Relaxed structures: P3121 GeO2(10-10) on Immm CsS(011)

2 cells of GeO2(10-10) on 2 of CsS(011), with [1-210] along [100]; the film is strained by +4.2% and +1.9% in the plane and −1.6% along its normal. The learned potential PET-MAD placed the film on the substrate, for up to three pairs of terminations. DFT then relaxed up to 6 Å on each side of the interface, with the rest of the substrate held and the rest of the film rigid, and the same atoms of each slab alone.

The interface (16 Cs, 30 Ge, 60 O and 16 S atoms), relaxed in r2SCAN+rVV10:
122
Lattice="5.1318 0 0 0 11.5195 0 0 0 53.76" pbc="T T F"
Cs 5.128 2.55 6.576
Cs 2.562 8.31 6.576
S 2.559 0.301 7.079
S 5.125 6.061 7.079
S 2.559 1.634 8.725
S 5.125 7.394 8.725
Cs 2.559 5.11 9.227
Cs 5.125 10.87 9.227
Cs 2.566 1.47 12.222
Cs 0 7.229 12.222
S 2.566 4.945 12.742
S 0 10.705 12.742
S 0 0.525 14.366
S 2.566 6.285 14.366
Cs 0 4.001 14.886
Cs 2.566 9.761 14.886
Cs 0 0.376 17.877
Cs 2.566 6.135 17.877
S 0 3.851 18.397
S 2.566 9.611 18.397
S 0 5.191 20.021
S 2.566 10.951 20.021
Cs 2.566 2.907 20.541
Cs 0 8.667 20.541
Cs 0.101 4.773 23.516
S 2.712 2.576 23.899
Cs 2.604 10.778 24.073
S 0.02 8.318 24.183
S 2.628 3.832 25.55
S 0.056 9.535 25.873
Cs 2.637 7.023 25.95
Cs 0.011 1.674 26.528
O 2.552 0.184 27.123
O 0.361 7.078 27.669
Ge 4.78 8.763 28.071
O 3.021 9.092 28.349
Ge 2.181 10.689 28.402
O 1.541 4.694 28.537
O 0.508 10.166 28.716
O 3.681 2.558 29.135
Ge 0.544 6.161 29.181
Ge 2.921 4.149 29.433
O 4.254 5.217 29.749
O 4.643 7.791 29.766
O 2.321 0.108 30.011
O 1.87 6.42 30.381
Ge 3.135 1.537 30.474
Ge 3.159 7.598 30.704
O 2.231 3.194 31.009
O 2.324 9.082 31.058
O 4.143 1.231 31.873
O 4.04 7.072 32.124
O 5.03 4.262 32.319
O 5.052 10.056 32.312
Ge 1.534 3.736 32.599
Ge 1.551 9.484 32.56
Ge 4.101 5.596 32.992
Ge 4.101 11.356 32.992
O 2.46 5.048 33.251
O 2.46 10.807 33.251
O 1.656 2.302 33.58
O 1.656 8.062 33.58
O 4.74 0.381 34.526
O 4.74 6.14 34.526
Ge 0.606 1.782 34.876
Ge 0.606 7.542 34.876
O 4.744 3.186 35.224
O 4.744 8.946 35.224
O 1.654 1.257 36.17
O 1.654 7.017 36.17
O 2.46 4.272 36.504
O 2.46 10.032 36.504
Ge 4.102 3.724 36.76
Ge 4.102 9.484 36.76
Ge 1.535 5.596 37.192
Ge 1.535 11.356 37.192
O 5.026 5.048 37.451
O 5.026 10.807 37.451
O 4.221 2.302 37.78
O 4.221 8.062 37.78
O 2.174 0.381 38.726
O 2.174 6.14 38.726
Ge 3.172 1.782 39.076
Ge 3.172 7.542 39.076
O 2.178 3.186 39.424
O 2.178 8.946 39.424
O 4.22 1.257 40.37
O 4.22 7.017 40.37
O 5.026 4.272 40.704
O 5.026 10.032 40.704
Ge 1.536 3.724 40.96
Ge 1.536 9.484 40.96
Ge 4.101 5.596 41.392
Ge 4.101 11.356 41.392
O 2.46 5.048 41.651
O 2.46 10.807 41.651
O 1.656 2.302 41.98
O 1.656 8.062 41.98
O 4.76 0.378 42.914
O 4.76 6.138 42.914
Ge 0.534 1.833 43.242
Ge 0.534 7.593 43.242
O 4.599 3.224 43.429
O 4.599 8.983 43.429
O 1.357 1.441 44.714
O 1.357 7.201 44.714
O 2.308 4.367 44.771
O 2.308 10.127 44.771
Ge 3.91 3.689 44.956
Ge 3.91 9.448 44.956
O 4.823 4.91 45.801
O 4.823 10.67 45.801
O 3.773 2.218 45.932
O 3.773 7.978 45.932
Ge 1.354 4.666 46.233
Ge 1.354 10.425 46.233
Ge 2.106 1.784 46.253
Ge 2.106 7.543 46.253
O 1.94 0.285 47.134
O 1.429 3.149 47.134
O 1.94 6.045 47.134
O 1.429 8.909 47.134

The strained slab of P3121 GeO2(10-10) alone (30 Ge and 60 O atoms), relaxed in r2SCAN+rVV10:
90
Lattice="5.1318 0 0 0 11.5195 0 0 0 33.6" pbc="T T F"
O 2.9 0.54 6.982
O 0.586 7.282 7.48
O 3.25 9.201 7.865
Ge 2.415 10.834 7.959
O 1.835 4.648 8.132
Ge 4.928 8.793 8.121
O 0.745 10.214 8.087
Ge 0.853 6.051 8.706
O 3.971 2.605 8.943
Ge 3.172 4.16 9.138
O 4.459 5.337 9.294
O 2.45 0.071 9.741
O 4.737 8.004 9.7
O 2.03 6.363 10.025
Ge 3.261 1.516 10.129
Ge 3.211 7.626 10.45
O 2.337 3.233 10.68
O 2.253 9.045 10.726
O 4.193 1.239 11.597
O 4.03 7.09 11.886
O 5.079 4.284 11.972
O 5.059 10.037 12.013
Ge 1.58 3.718 12.259
Ge 1.56 9.481 12.256
Ge 4.125 5.587 12.683
Ge 4.125 11.347 12.683
O 2.484 5.038 12.942
O 2.484 10.798 12.942
O 1.679 2.293 13.271
O 1.679 8.052 13.271
O 4.764 0.371 14.217
O 4.764 6.131 14.217
Ge 0.63 1.772 14.567
Ge 0.63 7.532 14.567
O 4.768 3.177 14.915
O 4.768 8.937 14.915
O 1.678 1.248 15.861
O 1.678 7.008 15.861
O 2.484 4.263 16.195
O 2.484 10.023 16.195
Ge 4.126 3.715 16.451
Ge 4.126 9.474 16.451
Ge 1.559 5.587 16.883
Ge 1.559 11.347 16.883
O 5.05 5.038 17.142
O 5.05 10.798 17.142
O 4.245 2.293 17.471
O 4.245 8.052 17.471
O 2.198 0.371 18.417
O 2.198 6.131 18.417
Ge 3.196 1.772 18.767
Ge 3.196 7.532 18.767
O 2.202 3.177 19.115
O 2.202 8.937 19.115
O 4.244 1.248 20.061
O 4.244 7.008 20.061
O 5.05 4.263 20.395
O 5.05 10.023 20.395
Ge 1.56 3.715 20.651
Ge 1.56 9.474 20.651
Ge 4.125 5.587 21.083
Ge 4.125 11.347 21.083
O 2.484 5.038 21.342
O 2.484 10.798 21.342
O 1.679 2.293 21.671
O 1.679 8.052 21.671
O 4.784 0.369 22.605
O 4.784 6.128 22.605
Ge 0.558 1.823 22.933
Ge 0.558 7.583 22.933
O 4.623 3.214 23.12
O 4.623 8.974 23.12
O 1.381 1.432 24.405
O 1.381 7.192 24.405
O 2.332 4.358 24.462
O 2.332 10.118 24.462
Ge 3.934 3.679 24.646
Ge 3.934 9.439 24.646
O 4.847 4.901 25.492
O 4.847 10.661 25.492
O 3.797 2.208 25.623
O 3.797 7.968 25.623
Ge 2.13 1.774 25.944
Ge 1.378 4.656 25.924
Ge 2.13 7.534 25.944
Ge 1.378 10.416 25.924
O 1.964 0.276 26.825
O 1.453 3.139 26.824
O 1.964 6.036 26.825
O 1.453 8.899 26.824

The interface (16 Cs, 30 Ge, 60 O and 16 S atoms), relaxed in r2SCAN+rVV10:
122
Lattice="5.1318 0 0 0 11.5195 0 0 0 56" pbc="T T F"
Cs 5.128 2.55 7.041
Cs 2.562 8.31 7.041
S 2.559 0.301 7.544
S 5.125 6.061 7.544
S 2.559 1.634 9.191
S 5.125 7.394 9.191
Cs 2.559 5.11 9.693
Cs 5.125 10.87 9.693
Cs 2.566 1.47 12.688
Cs 0 7.229 12.688
S 2.566 4.945 13.208
S 0 10.705 13.208
S 0 0.525 14.832
S 2.566 6.285 14.832
Cs 0 4.001 15.351
Cs 2.566 9.761 15.351
Cs 0 0.376 18.343
Cs 2.566 6.135 18.343
S 0 3.851 18.863
S 2.566 9.611 18.863
S 0 5.191 20.486
S 2.566 10.951 20.486
Cs 2.566 2.907 21.006
Cs 0 8.667 21.006
Cs 5.014 5.022 24.02
Cs 2.549 10.752 24.009
S 2.437 2.73 24.514
S 5.124 8.446 24.54
S 2.438 4.081 26.131
S 5.122 9.845 26.107
Cs 4.996 1.803 26.654
Cs 2.562 7.585 26.813
O 1.176 0.159 29.415
O 1.191 5.914 29.408
O 0.706 8.748 29.425
O 0.664 2.995 29.46
Ge 1.366 4.392 30.267
Ge 1.355 10.153 30.267
Ge 0.602 1.494 30.408
Ge 0.597 7.256 30.383
O 3.029 3.957 30.606
O 3.025 9.722 30.6
O 4.053 1.27 30.785
O 4.045 7.045 30.755
Ge 3.162 2.515 31.628
Ge 3.154 8.277 31.621
O 0.618 4.799 31.8
O 1.55 7.596 31.835
O 0.613 10.548 31.803
O 1.558 1.838 31.852
O 3.878 3.012 33.128
O 3.87 8.767 33.124
Ge 4.948 4.408 33.292
Ge 4.942 10.162 33.295
O 4.044 0.107 33.605
O 4.046 5.87 33.604
O 0.946 3.94 34.545
O 0.946 9.7 34.545
O 1.752 1.196 34.879
O 1.752 6.955 34.879
Ge 3.393 0.647 35.135
Ge 3.393 6.407 35.135
Ge 0.826 2.519 35.567
Ge 0.826 8.279 35.567
O 4.317 1.971 35.825
O 4.317 7.73 35.825
O 3.513 4.985 36.155
O 3.513 10.745 36.155
O 1.466 3.063 37.101
O 1.466 8.823 37.101
Ge 2.464 4.465 37.45
Ge 2.464 10.224 37.45
O 1.469 0.109 37.799
O 1.469 5.869 37.799
O 3.512 3.94 38.745
O 3.512 9.7 38.745
O 4.318 1.196 39.079
O 4.318 6.955 39.079
Ge 0.828 0.647 39.335
Ge 0.828 6.407 39.335
Ge 3.392 2.519 39.767
Ge 3.392 8.279 39.767
O 1.752 1.971 40.025
O 1.752 7.73 40.025
O 0.947 4.985 40.355
O 0.947 10.745 40.355
O 4.032 3.063 41.301
O 4.032 8.823 41.301
Ge 5.03 4.465 41.651
Ge 5.03 10.224 41.651
O 4.035 0.109 41.999
O 4.035 5.869 41.999
O 0.946 3.94 42.945
O 0.946 9.7 42.945
O 1.752 1.196 43.279
O 1.752 6.955 43.279
Ge 3.393 0.647 43.535
Ge 3.393 6.407 43.535
Ge 0.839 2.517 43.937
Ge 0.839 8.277 43.937
O 4.336 1.97 44.205
O 4.336 7.73 44.205
O 3.327 5.082 44.681
O 3.327 10.842 44.681
O 1.595 3.058 45.426
O 1.595 8.817 45.426
O 0.838 0.059 46.205
Ge 2.44 5.098 46.194
O 0.838 5.819 46.205
Ge 2.44 10.858 46.194
O 3.275 0.927 46.924
O 3.275 6.687 46.924
Ge 2.137 2.359 46.979
Ge 2.137 8.119 46.979
O 2.95 3.873 47.357
O 2.95 9.632 47.357
Ge 5.081 0.507 47.764
Ge 5.081 6.267 47.764
O 0.751 2.065 47.978
O 0.751 7.824 47.978
O 4.858 5.158 48.932
O 4.858 10.918 48.932

The strained slab of P3121 GeO2(10-10) alone (30 Ge and 60 O atoms), relaxed in r2SCAN+rVV10:
90
Lattice="5.1318 0 0 0 11.5195 0 0 0 33.6" pbc="T T F"
O 1.227 0.217 7.033
O 0.732 3.113 7.028
O 1.226 5.977 7.032
O 0.733 8.872 7.027
Ge 0.643 1.599 7.93
Ge 1.393 4.48 7.915
Ge 0.642 7.358 7.93
Ge 1.394 10.239 7.915
O 3.059 4.049 8.251
O 3.06 9.809 8.25
O 4.109 1.36 8.36
O 4.109 7.119 8.359
Ge 3.194 2.572 9.216
Ge 3.195 8.331 9.215
O 1.594 1.889 9.397
O 1.594 7.65 9.396
O 0.634 4.813 9.451
O 0.634 10.573 9.451
O 3.884 3.028 10.744
O 3.886 8.787 10.743
Ge 4.95 4.42 10.925
Ge 4.95 10.181 10.925
O 4.048 0.119 11.253
O 4.048 5.878 11.254
O 0.942 3.954 12.186
O 0.942 9.713 12.186
O 1.748 1.209 12.52
O 1.748 6.969 12.52
Ge 3.39 0.661 12.776
Ge 3.39 6.42 12.776
Ge 0.822 2.533 13.208
Ge 0.822 8.293 13.208
O 4.314 1.984 13.466
O 4.314 7.744 13.466
O 3.509 4.998 13.796
O 3.509 10.758 13.796
O 1.462 3.077 14.742
O 1.462 8.837 14.742
Ge 2.46 4.478 15.091
Ge 2.46 10.238 15.091
O 1.466 0.123 15.44
O 1.466 5.883 15.44
O 3.508 3.954 16.386
O 3.508 9.713 16.386
O 4.314 1.209 16.72
O 4.314 6.969 16.72
Ge 0.824 0.661 16.976
Ge 0.824 6.42 16.976
Ge 3.388 2.533 17.408
Ge 3.388 8.293 17.408
O 1.748 1.984 17.666
O 1.748 7.744 17.666
O 0.943 4.998 17.996
O 0.943 10.758 17.996
O 4.028 3.077 18.942
O 4.028 8.837 18.942
Ge 5.026 4.478 19.291
Ge 5.026 10.238 19.291
O 4.032 0.123 19.639
O 4.032 5.883 19.639
O 0.942 3.954 20.586
O 0.942 9.713 20.586
O 1.748 1.209 20.919
O 1.748 6.969 20.919
Ge 3.39 0.661 21.176
Ge 3.39 6.42 21.176
Ge 0.835 2.53 21.578
Ge 0.835 8.29 21.578
O 4.332 1.983 21.846
O 4.332 7.743 21.846
O 3.323 5.095 22.322
O 3.323 10.855 22.322
O 1.591 3.071 23.067
O 1.591 8.831 23.067
O 0.835 0.072 23.846
Ge 2.436 5.112 23.835
O 0.835 5.832 23.846
Ge 2.436 10.872 23.835
O 3.271 0.94 24.565
Ge 2.134 2.373 24.62
O 3.271 6.7 24.565
Ge 2.134 8.133 24.62
O 2.946 3.886 24.998
O 2.946 9.646 24.998
Ge 5.077 0.521 25.404
Ge 5.077 6.281 25.404
O 0.747 2.078 25.619
O 0.747 7.838 25.619
O 4.854 5.171 26.573
O 4.854 10.931 26.573
